Relaxed crystal structures

TmHO (F-43m), relaxed in r2SCAN:
{"group": "F-43m", "cell": {"a": 5.164}, "sites": [["Tm", "4a", 0, 0, 0], ["O", "4c", 0.25, 0.25, 0.25], ["H", "4d", 0.75, 0.75, 0.75]]}

TmCuO2 (R-3m), relaxed in r2SCAN:
{"group": "R-3m", "cell": {"a": 3.443, "c": 17.027}, "sites": [["Cu", "3a", 0, 0, 0], ["Tm", "3b", 0, 0, 0.5], ["O", "6c", 0, 0, 0.1066]]}

TmBN2 (R-3m), relaxed in r2SCAN:
{"group": "R-3m", "cell": {"a": 3.535, "c": 14.857}, "sites": [["B", "3a", 0, 0, 0], ["Tm", "3b", 0, 0, 0.5], ["N", "6c", 0, 0, 0.0896]]}

TmHS (P-6m2), relaxed in r2SCAN:
{"group": "P-6m2", "cell": {"a": 3.667, "c": 3.685}, "sites": [["Tm", "1a", 0, 0, 0], ["S", "1d", "1/3", "2/3", 0.5], ["H", "1e", "2/3", "1/3", 0]]}

TmHO (Pnma), relaxed in r2SCAN:
{"group": "Pnma", "cell": {"a": 7.363, "b": 3.673, "c": 5.198}, "sites": [["Tm", "4c", 0.1249, 0.25, 0.2764], ["O", "4c", 0.3558, 0.25, 0.0099], ["H", "4c", 0.3997, 0.25, 0.5107]]}

TmHO (P21/c), relaxed in r2SCAN:
{"group": "P2_1/c", "cell": {"a": 5.357, "b": 5.406, "c": 5.469, "beta": 99.03}, "sites": [["Tm", "4e", 0.3031, 0.023, 0.2154], ["H", "4e", 0.0563, 0.3229, 0.3608], ["O", "4e", 0.4674, 0.7523, 0.4913]]}

TmHO (R-3m), relaxed in r2SCAN:
{"group": "R-3m", "cell": {"a": 3.684, "c": 18.139}, "sites": [["Tm", "6c", 0, 0, 0.2441], ["O", "6c", 0, 0, 0.1186], ["H", "6c", 0, 0, 0.3678]]}

TmHO (P-43m), relaxed in r2SCAN:
{"group": "P-43m", "cell": {"a": 5.26}, "sites": [["Tm", "4e", 0.2326, 0.2326, 0.2326], ["O", "1a", 0, 0, 0], ["O", "3d", 0.5, 0, 0], ["H", "3c", 0, 0.5, 0.5], ["H", "1b", 0.5, 0.5, 0.5]]}
